Relaxed point defects in Zr6C2N (P42/mnm)

Each is one defect in a periodic cell, named by the atoms that it adds and removes. Nearby atoms may have rearranged, and its site needn't be the most stable one. Unless it was free, the lattice is the bulk crystal's, which may come from another functional.

One N vacancy (C16N7Zr48), relaxed in r2SCAN:
71
Lattice="-10.9469 0 0 5.4734 5.4734 10.1105 0 21.8937 20.2211" pbc="T T T"
N -5.473 0 0
Zr -6.564 1.118 1.662
Zr -1.126 1.126 1.71
N -2.737 2.737 5.055
N 2.737 2.737 5.055
Zr -4.36 4.36 5.053
Zr 1.113 4.36 5.055
Zr -7.1 3.847 6.73
Zr -1.633 3.844 6.714
C -5.473 5.473 6.718
C 0 5.473 6.749
Zr -9.314 7.103 6.714
Zr -3.847 7.1 6.73
Zr -6.599 6.599 8.401
Zr -1.091 6.591 8.449
C -8.211 8.211 8.41
C -2.731 8.216 8.418
Zr -3.829 7.118 10.111
Zr 1.646 7.084 10.111
Zr -7.084 9.301 10.111
Zr -1.618 9.329 10.111
N -5.473 10.947 10.111
N 0 10.947 10.111
C -2.731 8.216 11.803
C 2.736 8.211 11.811
Zr 1.107 9.839 11.77
Zr -4.356 9.856 11.772
Zr -6.591 12.038 11.772
Zr -1.107 12.054 11.77
Zr -1.632 9.315 13.505
Zr 3.844 9.314 13.507
C -5.473 10.947 13.472
C 0 10.947 13.469
Zr -3.844 12.58 13.507
Zr 1.632 12.579 13.505
Zr -1.113 12.06 15.163
Zr 4.36 12.06 15.166
N -2.737 13.684 15.166
N 2.737 13.684 15.166
Zr -4.36 15.307 15.168
Zr 1.113 15.307 15.166
Zr -7.105 14.788 16.826
Zr -1.63 14.787 16.825
Zr -9.317 18.054 16.825
Zr -3.842 18.052 16.826
C -5.473 16.42 16.862
C 0 16.42 16.86
C -8.209 19.156 18.521
C -2.743 19.151 18.528
Zr -4.366 15.313 18.562
Zr 1.118 15.329 18.559
Zr -6.581 17.528 18.562
Zr -1.118 17.511 18.559
Zr -3.855 18.038 20.221
Zr 1.61 18.067 20.221
Zr -1.644 20.249 20.221
Zr -7.12 20.283 20.221
C -2.743 19.151 21.914
C 2.738 19.156 21.921
Zr -4.383 20.776 21.883
Zr 1.126 20.768 21.931
Zr -1.627 20.267 23.601
Zr 3.84 20.264 23.617
C -5.473 21.894 23.582
C 0 21.894 23.614
Zr -3.84 23.523 23.617
Zr 1.627 23.52 23.601
Zr -1.113 23.007 25.279
Zr 4.36 23.007 25.276
Zr -4.347 26.241 28.622
Zr 1.091 26.25 28.67
